Relaxed point defects in Ge2GaSe2Al (R3m)

Each is one defect in a periodic cell, named by the atoms that it adds and removes. Nearby atoms may have rearranged, and its site needn't be the most stable one. Unless it was free, the lattice is the bulk crystal's, which may come from another functional.

One interstitial Ge atom (Al8Ga8Ge17Se16, charge +1, atomic moments summing to 0.5 μB), relaxed in r2SCAN+rVV10:
49
Lattice="1.9314 -10.0358 0 -9.6569 -3.3453 0 0 -4.4604 -11.2036" pbc="T T T"
Se -1.962 -12.269 -9.58
Se -7.703 -8.865 -9.601
Se -3.831 -8.898 -9.596
Se 0.022 -8.906 -9.594
Se -1.927 -5.555 -9.604
Se -7.771 -15.623 -9.505
Se -3.855 -15.598 -9.499
Se -5.795 -12.25 -9.509
Al 0.025 -6.663 -8.557
Al -7.749 -13.378 -8.475
Al -0.078 -13.416 -8.476
Al -1.902 -10.029 -8.536
Al -5.77 -9.945 -8.526
Al -7.741 -6.688 -8.464
Al -3.781 -6.707 -8.51
Al -3.841 -13.361 -8.449
Ge -5.789 -10.042 -6.074
Ge -1.915 -10.022 -6.081
Ge -3.846 -6.682 -6.058
Ge 0.003 -6.668 -6.105
Ge -7.74 -13.396 -6.032
Ge -3.85 -13.392 -6.008
Ge -7.73 -6.687 -6.019
Ge -1.957 -3.355 -6.022
Ge -0.014 -11.16 -5.155
Ge -7.735 -11.148 -5.223
Ge -3.841 -11.141 -5.204
Ge -5.779 -7.808 -5.206
Ge -1.906 -7.798 -5.194
Ge -0.006 -4.466 -5.165
Ge -5.795 -14.487 -5.148
Ge -3.862 -4.483 -5.111
Ga -7.766 -11.183 -2.815
Ga -3.805 -11.167 -2.795
Ga -5.769 -7.802 -2.793
Ga -1.846 -7.769 -2.764
Ga -0.015 -11.151 -2.73
Ga -7.744 -4.582 -2.726
Ga -3.877 -4.495 -2.689
Ga -0.104 -4.432 -2.743
Se -5.784 -12.261 -1.704
Se -7.728 -8.938 -1.704
Se -3.831 -8.933 -1.669
Se 0.038 -8.93 -1.611
Se -5.807 -5.636 -1.593
Se -1.926 -5.598 -1.583
Se -0.025 -2.254 -1.597
Se -3.864 -2.244 -1.612
Ge -5.792 -10.048 -0.133

One interstitial Ge atom (Al8Ga8Ge17Se16, charge -3, atomic moments summing to 0.5 μB), loosely relaxed in r2SCAN+rVV10:
49
Lattice="1.9314 -10.0358 0 -9.6569 -3.3453 0 0 -4.4604 -11.2036" pbc="T T T"
Se -7.545 -15.58 -9.701
Se -2.029 -12.304 -9.691
Se -0.031 -8.644 -9.654
Se -3.809 -15.564 -9.615
Se -7.59 -8.877 -9.573
Se -5.973 -12.349 -9.438
Se -3.701 -9.123 -9.319
Se -1.753 -5.114 -9.174
Al -3.65 -6.69 -8.857
Al -3.919 -13.33 -8.609
Al -7.643 -6.639 -8.589
Al -5.724 -10.135 -8.534
Al 0.082 -6.512 -8.516
Al -8.242 -13.594 -8.381
Al -1.415 -10.283 -8.397
Al 0.053 -12.621 -8.343
Ge -3.821 -6.696 -6.321
Ge -3.818 -13.345 -6.164
Ge -5.816 -10.065 -6.113
Ge -7.691 -6.664 -6.129
Ge 0.037 -6.655 -6.078
Ge -1.812 -10.059 -5.955
Ge -7.818 -13.43 -5.924
Ge -1.923 -3.196 -5.933
Ge -5.731 -7.81 -5.316
Ge -3.838 -4.501 -5.3
Ge -5.735 -14.461 -5.247
Ge -7.73 -11.155 -5.169
Ge -3.837 -11.125 -5.234
Ge -1.934 -7.769 -5.25
Ge 0.03 -4.414 -5.204
Ge -0.013 -11.135 -4.716
Ga -5.787 -7.915 -2.898
Ga -3.928 -4.616 -2.885
Ga -3.987 -11.19 -2.826
Ga -7.81 -11.141 -2.79
Ga -1.923 -7.736 -2.818
Ga -7.561 -4.499 -2.842
Ga 0.096 -4.406 -2.791
Ga 0.027 -11.124 -2.233
Se -5.937 -12.287 -1.725
Se -3.835 -8.969 -1.744
Se -7.669 -8.949 -1.693
Se -5.725 -5.811 -1.719
Se -9.334 -5.582 -1.667
Se -1.909 -5.468 -1.705
Se -0.021 -8.687 -1.554
Se -4.718 -2.781 -1.482
Ge -2.62 -2.409 -0.297

One interstitial Se atom (Al8Ga8Ge16Se17, charge +2), loosely relaxed in r2SCAN+rVV10:
49
Lattice="1.9314 -10.0358 0 -9.6569 -3.3453 0 0 -4.4604 -11.2036" pbc="T T T"
Se -1.996 -12.169 -9.787
Se -5.917 -12.076 -9.765
Se -7.69 -15.462 -9.742
Se -7.777 -8.861 -9.579
Se -0.048 -8.87 -9.602
Se -1.937 -5.527 -9.621
Se -3.911 -15.585 -9.538
Se -3.876 -8.787 -9.531
Al -4.025 -13.257 -8.787
Al 0.005 -13.274 -8.809
Al -7.727 -13.275 -8.595
Al -1.968 -10.012 -8.596
Al -7.823 -6.64 -8.576
Al -5.801 -9.929 -8.546
Al -0.028 -6.658 -8.543
Al -3.851 -6.511 -8.433
Se -1.966 -13.716 -6.771
Ge -4.354 -13.197 -6.307
Ge -1.453 -3.056 -6.347
Ge -7.668 -13.27 -6.1
Ge -1.918 -10.296 -6.139
Ge -5.772 -9.931 -6.072
Ge -0.051 -6.865 -6.087
Ge -7.88 -6.745 -6.08
Ge -3.718 -6.893 -5.997
Ge -7.668 -11.073 -5.151
Ge -5.892 -14.602 -5.105
Ge -3.925 -11.157 -5.128
Ge 0.092 -11.073 -5.116
Ge -1.878 -8.127 -5.135
Ge -5.844 -7.714 -5.121
Ge -0.196 -4.707 -5.037
Ge -3.085 -4.853 -4.842
Ga -7.725 -11.157 -2.728
Ga -3.909 -11.199 -2.707
Ga 0.04 -11.172 -2.686
Ga -1.924 -7.914 -2.709
Ga -5.818 -7.796 -2.702
Ga -7.725 -4.473 -2.686
Ga -0.049 -4.522 -2.603
Ga -3.784 -4.401 -2.532
Se -5.814 -12.304 -1.603
Se -3.902 -8.969 -1.636
Se 0.042 -8.958 -1.596
Se -7.727 -8.933 -1.603
Se -5.76 -5.542 -1.63
Se 0.013 -2.28 -1.588
Se -3.852 -2.176 -1.574
Se -1.937 -5.704 -1.509

One interstitial Se atom (Al8Ga8Ge16Se17, charge +4), relaxed in r2SCAN+rVV10:
49
Lattice="1.9314 -10.0358 0 -9.6569 -3.3453 0 0 -4.4604 -11.2036" pbc="T T T"
Al -3.921 -13.335 -10.193
Se -1.857 -12.144 -9.692
Se -3.915 -15.694 -9.643
Se -7.742 -15.574 -9.553
Se -5.934 -12.166 -9.623
Se -7.752 -8.877 -9.476
Se -3.896 -8.9 -9.541
Se -0.035 -8.9 -9.484
Se -1.932 -5.558 -9.537
Al 0.014 -13.354 -8.563
Al -7.747 -13.375 -8.485
Al -5.801 -9.998 -8.472
Al -1.98 -9.987 -8.477
Al -7.787 -6.652 -8.464
Al -3.859 -6.687 -8.546
Al -0.002 -6.682 -8.45
Ge -2.323 -14.215 -7.281
Ge -7.743 -13.312 -6.025
Ge -5.856 -10.045 -6.005
Ge -1.96 -10.03 -6.007
Ge -7.769 -6.69 -5.992
Ge -3.943 -6.703 -6.009
Ge -0.028 -6.689 -5.994
Ge -1.951 -3.253 -6.014
Se -3.886 -13.379 -5.442
Ge -0.014 -11.078 -5.054
Ge -1.953 -7.789 -5.08
Ge -0.051 -4.483 -5.065
Ge -7.764 -11.127 -5.048
Ge -5.855 -7.818 -5.049
Ge -6.01 -14.574 -4.934
Ge -3.902 -10.947 -4.927
Ge -3.641 -4.578 -4.729
Ga -7.764 -11.131 -2.635
Ga -0.007 -11.15 -2.625
Ga -5.931 -7.76 -2.611
Ga -1.892 -7.756 -2.622
Ga -0.065 -4.424 -2.617
Ga -3.92 -11.234 -2.502
Ga -7.821 -4.452 -2.505
Ga -3.842 -4.49 -2.29
Se -5.865 -12.265 -1.466
Se -7.797 -8.911 -1.532
Se -3.908 -8.899 -1.501
Se -0.017 -8.93 -1.541
Se -5.859 -5.572 -1.474
Se -3.865 -2.204 -1.465
Se -0.069 -2.242 -1.454
Se -1.89 -5.616 -1.394

One interstitial Se atom (Al8Ga8Ge16Se17, charge -2), loosely relaxed in r2SCAN+rVV10:
49
Lattice="1.9314 -10.0358 0 -9.6569 -3.3453 0 0 -4.4604 -11.2036" pbc="T T T"
Se -3.517 -11.202 -9.716
Se -7.799 -15.75 -9.489
Se -4.223 -15.611 -9.506
Se -1.744 -13.739 -9.509
Se -7.542 -9.073 -9.516
Se -0.08 -9.124 -9.469
Se -6.233 -12.465 -9.384
Se -3.884 -8.196 -9.37
Se -1.394 -5.785 -9.411
Al -5.463 -10.12 -8.676
Al -4.018 -13.316 -8.599
Al -3.835 -5.971 -8.585
Al -2.215 -9.665 -8.455
Al -7.81 -6.858 -8.471
Al 0.348 -6.961 -8.402
Al 0.259 -13.724 -8.309
Al -7.936 -13.628 -8.327
Ge -5.674 -10.052 -6.162
Ge -3.851 -13.376 -6.102
Ge -3.817 -6.526 -6.115
Ge -1.943 -10.056 -6.02
Ge -7.724 -6.778 -6.02
Ge 0.11 -6.784 -5.966
Ge -7.714 -13.442 -5.91
Ge -1.872 -3.374 -5.891
Ge -5.688 -7.811 -5.253
Ge -5.727 -14.567 -5.156
Ge -1.936 -7.785 -5.191
Ge -7.565 -11.173 -5.132
Ge -3.846 -11.192 -5.104
Ge -0.01 -11.158 -5.055
Ge 0.056 -4.552 -5.05
Ge -3.869 -4.396 -5.038
Ga -5.722 -7.83 -2.8
Ga -1.933 -7.796 -2.762
Ga -7.606 -11.178 -2.724
Ga -3.841 -11.191 -2.681
Ga -7.666 -4.516 -2.731
Ga 0.07 -4.528 -2.66
Ga -0.027 -11.174 -2.645
Ga -3.862 -4.413 -2.627
Se 0.047 -8.883 -1.664
Se -5.747 -12.351 -1.557
Se -7.615 -8.96 -1.596
Se -3.832 -8.944 -1.613
Se -5.758 -5.641 -1.58
Se -1.905 -5.586 -1.593
Se 0.04 -2.266 -1.618
Se -3.863 -2.204 -1.463

One interstitial Se atom (Al8Ga8Ge16Se17, charge -4), loosely relaxed in r2SCAN+rVV10:
49
Lattice="1.9314 -10.0358 0 -9.6569 -3.3453 0 0 -4.4604 -11.2036" pbc="T T T"
Se -3.512 -11.288 -9.735
Se -0.016 -8.977 -9.698
Se -7.811 -15.772 -9.564
Se -1.781 -13.9 -9.604
Se -7.453 -9.143 -9.478
Se -4.179 -15.791 -9.417
Se -1.271 -5.595 -9.274
Se -6.221 -12.501 -9.169
Se -3.617 -8.337 -9.134
Al -4.008 -13.454 -8.678
Al -5.329 -10.098 -8.621
Al -3.56 -6.061 -8.555
Al -1.72 -10.233 -8.466
Al 0.341 -6.964 -8.451
Al -7.913 -6.933 -8.516
Al -8.142 -13.668 -8.425
Al -0.273 -12.57 -8.303
Ge -3.846 -13.403 -6.151
Ge -5.668 -10.07 -6.127
Ge -7.767 -6.782 -6.063
Ge -3.794 -6.523 -6.084
Ge -7.819 -13.453 -5.958
Ge -1.911 -10.062 -5.979
Ge 0.101 -6.808 -5.994
Ge -1.945 -3.311 -5.948
Ge -5.709 -7.798 -5.29
Ge -5.782 -14.546 -5.24
Ge -1.931 -7.802 -5.164
Ge -7.586 -11.196 -5.133
Ge -3.823 -11.222 -5.111
Ge -0.02 -4.544 -5.145
Ge -3.883 -4.385 -5.019
Ge -0.033 -11.162 -4.905
Ga -5.74 -7.817 -2.849
Ga -7.711 -4.508 -2.795
Ga -7.628 -11.192 -2.725
Ga -3.824 -11.224 -2.681
Ga -1.929 -7.789 -2.746
Ga 0.004 -4.504 -2.737
Ga -3.867 -4.373 -2.613
Ga -0.027 -11.148 -2.525
Se -7.648 -8.932 -1.665
Se -5.761 -12.365 -1.553
Se -3.861 -8.948 -1.647
Se 0.036 -8.84 -1.583
Se -5.787 -5.627 -1.624
Se -1.925 -5.566 -1.576
Se 0.053 -2.28 -1.592
Se -3.877 -2.202 -1.364

One interstitial Se atom (Al8Ga8Ge16Se17, charge +1, atomic moments summing to 0.6 μB), loosely relaxed in r2SCAN+rVV10:
49
Lattice="1.9314 -10.0358 0 -9.6569 -3.3453 0 0 -4.4604 -11.2036" pbc="T T T"
Se -7.612 -15.442 -9.785
Se -1.962 -12.154 -9.764
Se -5.898 -12.069 -9.748
Se -7.748 -8.837 -9.573
Se -0.025 -8.839 -9.589
Se -1.927 -5.503 -9.596
Se -3.868 -15.546 -9.55
Se -3.863 -8.751 -9.507
Al -3.99 -13.23 -8.755
Al 0.076 -13.223 -8.831
Al -7.71 -13.282 -8.593
Al -1.952 -9.988 -8.593
Al -7.76 -6.608 -8.558
Al -5.783 -9.916 -8.53
Al -0.006 -6.622 -8.529
Al -3.842 -6.472 -8.369
Se -1.953 -13.814 -6.69
Ge 0.434 -13.084 -6.398
Ge -4.278 -13.157 -6.296
Ge -7.666 -13.302 -6.099
Ge -1.906 -10.227 -6.141
Ge -5.796 -9.956 -6.057
Ge -0.045 -6.798 -6.078
Ge -7.812 -6.742 -6.085
Ge -3.769 -6.927 -5.94
Ge -7.696 -11.102 -5.166
Ge 0.08 -11.096 -5.161
Ge -5.825 -14.584 -5.142
Ge -3.898 -11.118 -5.141
Ge -1.859 -8.08 -5.142
Ge -5.851 -7.766 -5.107
Ge -0.169 -4.601 -5.118
Ge -3.106 -4.95 -4.721
Ga -7.754 -11.189 -2.745
Ga -3.917 -11.21 -2.723
Ga 0.011 -11.209 -2.733
Ga -1.932 -7.916 -2.716
Ga -5.847 -7.822 -2.691
Ga -7.757 -4.494 -2.716
Ga -0.098 -4.542 -2.679
Ga -3.938 -4.456 -2.527
Se -5.828 -12.313 -1.623
Se -7.776 -8.961 -1.637
Se -3.907 -8.985 -1.637
Se 0.018 -9.001 -1.609
Se -0.02 -2.304 -1.627
Se -3.875 -2.203 -1.586
Se -1.962 -5.711 -1.525
Se -5.876 -5.603 -1.549

One interstitial Se atom (Al8Ga8Ge16Se17, charge +3, atomic moments summing to 0.5 μB), relaxed in r2SCAN+rVV10:
49
Lattice="1.9314 -10.0358 0 -9.6569 -3.3453 0 0 -4.4604 -11.2036" pbc="T T T"
Al -3.882 -13.329 -10.133
Se -3.874 -15.72 -9.691
Se -1.782 -12.157 -9.746
Se -1.766 -5.643 -9.66
Se -5.902 -12.178 -9.555
Se -7.714 -15.6 -9.506
Se -3.84 -8.891 -9.518
Se -7.677 -8.883 -9.429
Se 0.004 -8.948 -9.446
Al 0.028 -13.485 -8.584
Al -3.741 -6.615 -8.577
Al -1.962 -10.034 -8.456
Al -7.718 -13.412 -8.427
Al -5.728 -9.992 -8.424
Al 0.067 -6.715 -8.447
Al -7.731 -6.64 -8.435
Ge -2.281 -14.239 -7.48
Ge -7.764 -13.324 -5.969
Ge -5.858 -10.017 -5.96
Ge -2.015 -10.043 -5.978
Ge -3.967 -6.667 -6.031
Ge -0.044 -6.685 -5.993
Ge -7.767 -6.629 -5.96
Ge -1.991 -3.26 -6.03
Se -4.013 -13.295 -5.529
Ge -0.053 -11.086 -5.061
Ge -1.995 -7.776 -5.104
Ge -0.066 -4.457 -5.109
Ge -7.778 -11.116 -5.045
Ge -5.866 -7.787 -5.043
Ge -6.015 -14.532 -4.852
Ge -3.944 -10.944 -4.845
Ge -3.802 -4.489 -4.839
Ga -0.072 -4.44 -2.663
Ga -0.032 -11.168 -2.632
Ga -7.78 -11.131 -2.629
Ga -1.924 -7.76 -2.644
Ga -5.931 -7.744 -2.597
Ga -3.936 -11.22 -2.442
Ga -7.843 -4.453 -2.443
Ga -3.904 -4.482 -2.398
Se -0.042 -8.934 -1.555
Se -7.808 -8.908 -1.532
Se -3.917 -8.882 -1.452
Se -1.938 -5.593 -1.467
Se -0.099 -2.284 -1.461
Se -3.876 -2.226 -1.455
Se -5.896 -12.251 -1.422
Se -5.871 -5.568 -1.432

Ga in place of one Al atom (Al7Ga9Ge16Se16, charge -2), loosely relaxed in r2SCAN+rVV10:
48
Lattice="1.9314 -10.0358 0 -9.6569 -3.3453 0 0 -4.4604 -11.2036" pbc="T T T"
Se -7.569 -15.596 -9.729
Se -2.082 -12.254 -9.703
Se -0.001 -8.786 -9.668
Se -3.819 -15.595 -9.521
Se -5.898 -12.26 -9.468
Se -7.707 -8.892 -9.519
Se -3.834 -8.93 -9.47
Se -1.943 -5.521 -9.475
Al -3.886 -13.332 -8.56
Al -7.722 -6.633 -8.555
Al -0.073 -6.617 -8.555
Al -7.941 -13.48 -8.53
Al -1.749 -10.121 -8.546
Al -5.778 -10.033 -8.495
Al -3.763 -6.673 -8.526
Ga 0.002 -12.128 -8.107
Ge -3.865 -13.368 -6.091
Ge -1.893 -10.04 -6.066
Ge -7.721 -6.67 -6.087
Ge -3.862 -6.71 -6.058
Ge 0.008 -6.697 -6.081
Ge -7.761 -13.411 -6.049
Ge -5.807 -10.047 -6.035
Ge -1.935 -3.347 -6.011
Ge -5.79 -14.484 -5.177
Ge -7.738 -11.177 -5.159
Ge -3.839 -11.142 -5.184
Ge -5.803 -7.807 -5.173
Ge -1.916 -7.811 -5.16
Ge -3.88 -4.472 -5.184
Ge 0.021 -4.463 -5.188
Ge -0.005 -11.16 -5.038
Ga -3.852 -11.171 -2.764
Ga -5.807 -7.803 -2.751
Ga -7.725 -4.469 -2.752
Ga -3.873 -4.458 -2.759
Ga 0.008 -4.455 -2.764
Ga -7.74 -11.163 -2.734
Ga -1.922 -7.817 -2.739
Ga -0.004 -11.125 -2.644
Se -3.872 -8.937 -1.652
Se -1.925 -5.569 -1.653
Se -5.78 -12.276 -1.635
Se -7.72 -8.924 -1.627
Se 0 -8.892 -1.553
Se -5.794 -5.587 -1.615
Se -3.875 -2.252 -1.594
Se 0.017 -2.241 -1.608

Ga in place of one Al atom (Al7Ga9Ge16Se16, charge -1, atomic moments summing to 0.4 μB), relaxed in r2SCAN+rVV10:
48
Lattice="1.9314 -10.0358 0 -9.6569 -3.3453 0 0 -4.4604 -11.2036" pbc="T T T"
Se -7.602 -15.557 -9.708
Se -2.054 -12.213 -9.689
Se -0.019 -8.827 -9.615
Se -3.836 -15.571 -9.549
Se -5.864 -12.231 -9.509
Se -7.715 -8.882 -9.549
Se -3.838 -8.877 -9.509
Se -1.928 -5.418 -9.44
Al -7.846 -13.423 -8.528
Al -3.885 -13.329 -8.545
Al -1.848 -10.071 -8.535
Al -5.781 -9.997 -8.504
Al -7.714 -6.639 -8.546
Al -3.784 -6.619 -8.518
Al -0.054 -6.606 -8.537
Ga 0.011 -12.662 -8.27
Ge -7.748 -13.403 -6.06
Ge -3.87 -13.363 -6.079
Ge -1.908 -10.046 -6.067
Ge -7.721 -6.674 -6.081
Ge -3.863 -6.698 -6.058
Ge 0.007 -6.697 -6.073
Ge -5.798 -10.036 -6.045
Ge -1.934 -3.325 -5.93
Ge -5.793 -14.49 -5.172
Ge -7.727 -11.169 -5.171
Ge -3.848 -11.142 -5.17
Ge -5.798 -7.803 -5.17
Ge -1.922 -7.813 -5.171
Ge -3.89 -4.47 -5.166
Ge 0.029 -4.471 -5.174
Ge -0.001 -11.126 -5.065
Ga -7.737 -11.165 -2.74
Ga -3.855 -11.163 -2.746
Ga -0.004 -11.126 -2.657
Ga -5.804 -7.8 -2.745
Ga -1.926 -7.82 -2.746
Ga -7.728 -4.469 -2.743
Ga -3.878 -4.457 -2.739
Ga 0.009 -4.462 -2.747
Se -1.928 -5.578 -1.654
Se -5.784 -12.277 -1.636
Se -7.716 -8.932 -1.628
Se -3.869 -8.93 -1.645
Se 0 -8.894 -1.569
Se -5.799 -5.584 -1.61
Se -3.868 -2.245 -1.594
Se 0.011 -2.245 -1.608

Ga in place of one Ge atom (Al8Ga9Ge15Se16, charge -3), loosely relaxed in r2SCAN+rVV10:
48
Lattice="1.9314 -10.0358 0 -9.6569 -3.3453 0 0 -4.4604 -11.2036" pbc="T T T"
Se -1.938 -5.433 -9.759
Se -4.027 -9.012 -9.707
Se 0.134 -9.018 -9.735
Se -7.667 -15.627 -9.571
Se -5.774 -12.299 -9.527
Se -1.953 -12.119 -9.471
Se -3.761 -15.664 -9.428
Se -7.852 -8.983 -9.418
Al -0.03 -13.339 -8.553
Al -7.701 -13.422 -8.54
Al -3.778 -13.413 -8.525
Al -5.888 -10.042 -8.546
Al -1.948 -9.521 -8.469
Al -7.652 -6.741 -8.529
Al -3.336 -7.011 -8.446
Al -0.604 -7.045 -8.421
Ge -7.756 -13.412 -6.073
Ge -3.857 -13.415 -6.059
Ge -5.794 -10.072 -6.082
Ge -7.724 -6.733 -6.061
Ga -1.935 -3.385 -6.118
Ge -1.914 -10.005 -6.037
Ge -3.837 -6.734 -6.037
Ge -0.028 -6.734 -6.03
Ge -5.804 -14.524 -5.203
Ge -7.726 -11.189 -5.187
Ge -3.846 -11.171 -5.198
Ge -0.014 -11.219 -5.212
Ge -5.777 -7.844 -5.19
Ge -3.836 -4.491 -5.209
Ge -0.026 -4.48 -5.213
Ge -1.933 -7.824 -5.036
Ga -7.719 -11.207 -2.757
Ga -3.864 -11.179 -2.774
Ga -0.005 -11.167 -2.799
Ga -5.787 -7.87 -2.769
Ga -7.738 -4.509 -2.783
Ga -3.879 -4.525 -2.8
Ga 0.007 -4.527 -2.799
Ga -1.929 -7.835 -2.65
Se -5.818 -5.642 -1.653
Se -3.864 -2.278 -1.676
Se 0 -2.28 -1.671
Se -5.773 -12.327 -1.634
Se -7.704 -8.986 -1.633
Se -3.875 -8.981 -1.583
Se 0.024 -8.956 -1.588
Se -1.936 -5.582 -1.604

Ga in place of one Se atom (Al8Ga9Ge16Se15, charge -3), loosely relaxed in r2SCAN+rVV10:
48
Lattice="1.9314 -10.0358 0 -9.6569 -3.3453 0 0 -4.4604 -11.2036" pbc="T T T"
Se -3.851 -15.601 -9.562
Se -7.675 -15.541 -9.599
Se -5.827 -12.237 -9.584
Se -2.001 -12.204 -9.579
Se -3.887 -8.926 -9.587
Se -0.009 -8.936 -9.568
Se -1.931 -5.625 -9.645
Se -7.754 -8.912 -9.547
Al -0.001 -13.379 -8.717
Al -3.897 -13.359 -8.513
Al -5.815 -10.028 -8.488
Al -1.954 -10.003 -8.46
Al -7.724 -6.663 -8.507
Al -3.83 -6.713 -8.501
Al -0.028 -6.726 -8.468
Al -7.723 -13.354 -8.449
Ge -1.943 -3.327 -6.226
Ge -3.894 -13.381 -6.076
Ge -7.754 -6.69 -6.068
Ge -7.783 -13.355 -6.011
Ge -5.839 -10.063 -6.047
Ge -1.918 -10.017 -6.021
Ge -3.829 -6.736 -6.049
Ge -0.032 -6.739 -6.026
Ge -3.85 -4.463 -5.265
Ge -5.826 -14.493 -5.171
Ge -3.868 -11.147 -5.176
Ge -5.808 -7.81 -5.202
Ge -0.054 -4.471 -5.224
Ge -0.017 -11.213 -5.103
Ge -7.755 -11.142 -5.036
Ge -1.941 -7.823 -5.005
Ga -5.821 -7.857 -2.785
Ga -3.828 -4.455 -2.834
Ga -0.019 -4.453 -2.782
Ga -3.875 -11.192 -2.742
Ga -7.733 -4.478 -2.743
Ga -0.031 -10.86 -2.615
Ga -8.053 -11.327 -2.55
Ga -1.636 -8 -2.535
Se -5.76 -12.312 -1.68
Se -3.928 -8.956 -1.698
Se -7.74 -8.881 -1.703
Se -5.753 -5.603 -1.74
Se -1.954 -5.531 -1.701
Se -3.891 -2.303 -1.709
Se 0.029 -2.274 -1.695
Ga 0.012 -9.009 -0.966

Ga in place of one Se atom (Al8Ga9Ge16Se15, charge -2, atomic moments summing to 0.4 μB), relaxed in r2SCAN+rVV10:
48
Lattice="1.9314 -10.0358 0 -9.6569 -3.3453 0 0 -4.4604 -11.2036" pbc="T T T"
Se -7.733 -15.563 -9.587
Se -3.886 -15.585 -9.597
Se -5.834 -12.252 -9.566
Se -1.956 -12.237 -9.577
Se -7.744 -8.908 -9.567
Se -3.862 -8.923 -9.581
Se -0.019 -8.911 -9.564
Se -1.93 -5.574 -9.607
Al -0.005 -13.371 -8.554
Al -3.888 -13.363 -8.518
Al -5.802 -10.024 -8.505
Al -1.933 -10.021 -8.46
Al -7.743 -6.669 -8.523
Al -3.869 -6.684 -8.543
Al -0.009 -6.695 -8.471
Al -7.754 -13.356 -8.447
Ge -3.887 -13.382 -6.07
Ge -5.822 -10.05 -6.067
Ge -7.755 -6.689 -6.073
Ge -3.852 -6.708 -6.098
Ge -1.943 -3.333 -6.101
Ge -7.776 -13.368 -5.995
Ge -1.915 -10.03 -6.008
Ge -0.021 -6.735 -6.021
Ge -5.818 -14.497 -5.167
Ge -3.87 -11.148 -5.176
Ge -5.802 -7.804 -5.218
Ge -3.869 -4.473 -5.22
Ge -0.028 -4.483 -5.191
Ge -0.013 -11.192 -5.059
Ge -7.725 -11.144 -5.064
Ge -1.966 -7.809 -5.064
Ga -5.817 -7.828 -2.797
Ga -3.872 -4.476 -2.797
Ga 0.002 -4.503 -2.758
Ga -3.86 -11.185 -2.746
Ga -7.73 -4.489 -2.737
Ga -7.837 -11.234 -2.582
Ga -0.01 -11.077 -2.573
Ga -1.852 -7.889 -2.587
Se -3.964 -8.955 -1.672
Se -7.695 -8.886 -1.671
Se -5.774 -5.614 -1.688
Se -1.974 -5.526 -1.669
Se -3.904 -2.326 -1.663
Se 0.051 -2.325 -1.655
Se -5.723 -12.318 -1.649
Ga -0.007 -8.959 -1.456

Al in place of one Ga atom (Al9Ga7Ge16Se16, charge -2), loosely relaxed in r2SCAN+rVV10:
48
Lattice="1.9314 -10.0358 0 -9.6569 -3.3453 0 0 -4.4604 -11.2036" pbc="T T T"
Se -7.753 -15.556 -9.648
Se -3.926 -15.569 -9.551
Se -5.845 -12.218 -9.616
Se -1.994 -12.228 -9.588
Se -3.914 -8.895 -9.596
Se -1.97 -5.567 -9.63
Se -7.766 -8.879 -9.543
Se -0.054 -8.88 -9.53
Al -0.025 -13.356 -8.614
Al -7.751 -13.36 -8.514
Al -3.925 -13.337 -8.494
Al -5.822 -10.014 -8.511
Al -1.994 -10.011 -8.491
Al -3.895 -6.659 -8.522
Al -7.796 -6.638 -8.488
Al -0.054 -6.638 -8.483
Ge -1.962 -3.331 -6.2
Ge -7.768 -13.36 -6.065
Ge -5.825 -10.028 -6.056
Ge -3.909 -6.67 -6.073
Ge -3.918 -13.364 -6.047
Ge -1.986 -10.012 -6.042
Ge -7.816 -6.676 -6.044
Ge -0.062 -6.628 -6.037
Ge -0.043 -11.162 -5.214
Ge -7.777 -11.125 -5.184
Ge -5.849 -7.787 -5.194
Ge -1.98 -7.779 -5.15
Ge -3.879 -4.428 -5.216
Ge -5.849 -14.482 -5.145
Ge -3.898 -11.143 -5.129
Ge -0.096 -4.409 -5.089
Ga -0.032 -11.843 -2.866
Ga -3.145 -4.036 -2.918
Ga -7.827 -11.17 -2.755
Ga -5.845 -7.712 -2.765
Ga -3.895 -11.143 -2.693
Ga -1.911 -7.861 -2.718
Ga -7.663 -4.479 -2.717
Al -0.152 -4.388 -2.609
Se -0.013 -9.027 -1.757
Se -5.714 -5.526 -1.764
Se -5.855 -12.256 -1.671
Se -7.771 -8.903 -1.726
Se -3.924 -8.884 -1.676
Se -1.898 -5.699 -1.506
Se 0.099 -2.219 -1.521
Se -4.05 -2.113 -1.408

Al in place of one Ga atom (Al9Ga7Ge16Se16, charge -4), relaxed in r2SCAN+rVV10:
48
Lattice="1.9314 -10.0358 0 -9.6569 -3.3453 0 0 -4.4604 -11.2036" pbc="T T T"
Se -5.695 -12.303 -9.752
Se -0.194 -8.967 -9.68
Se -7.761 -8.692 -9.706
Se -1.968 -12.243 -9.556
Se -3.882 -15.585 -9.507
Se -7.767 -15.443 -9.54
Se -1.889 -5.619 -9.518
Se -4.035 -8.935 -9.45
Al 0.055 -13.397 -8.66
Al -3.886 -13.353 -8.528
Al -2.071 -9.997 -8.538
Al -3.821 -6.7 -8.536
Al -7.842 -6.57 -8.542
Al -7.76 -12.692 -8.432
Al -6.373 -10.303 -8.438
Al 0.492 -6.944 -8.429
Ge -1.957 -3.331 -6.238
Ge -3.919 -13.356 -6.071
Ge -1.969 -10.021 -6.076
Ge -7.801 -6.679 -6.082
Ge -3.898 -6.678 -6.08
Ge -7.76 -13.301 -6.04
Ge -5.874 -10.042 -6.03
Ge -0.006 -6.656 -6.032
Ge -5.848 -14.481 -5.163
Ge -0.019 -11.16 -5.235
Ge -3.902 -11.133 -5.154
Ge -5.845 -7.787 -5.193
Ge -1.954 -7.785 -5.17
Ge -3.877 -4.43 -5.232
Ge -0.086 -4.42 -5.121
Ge -7.776 -11.122 -5.008
Ga -3.093 -4.017 -2.985
Ga -1.956 -1.844 -2.912
Ga -5.894 -7.713 -2.772
Ga -3.878 -11.159 -2.721
Ga -1.894 -7.879 -2.738
Ga -7.663 -4.496 -2.729
Ga -7.864 -11.17 -2.62
Al -0.175 -4.385 -2.64
Se -5.837 -12.266 -1.654
Se -7.805 -8.877 -1.682
Se -3.938 -8.888 -1.717
Se -5.779 -5.57 -1.706
Se -0.052 -8.987 -1.624
Se -1.939 -5.7 -1.557
Se 0.073 -2.206 -1.551
Se -4.038 -2.132 -1.433
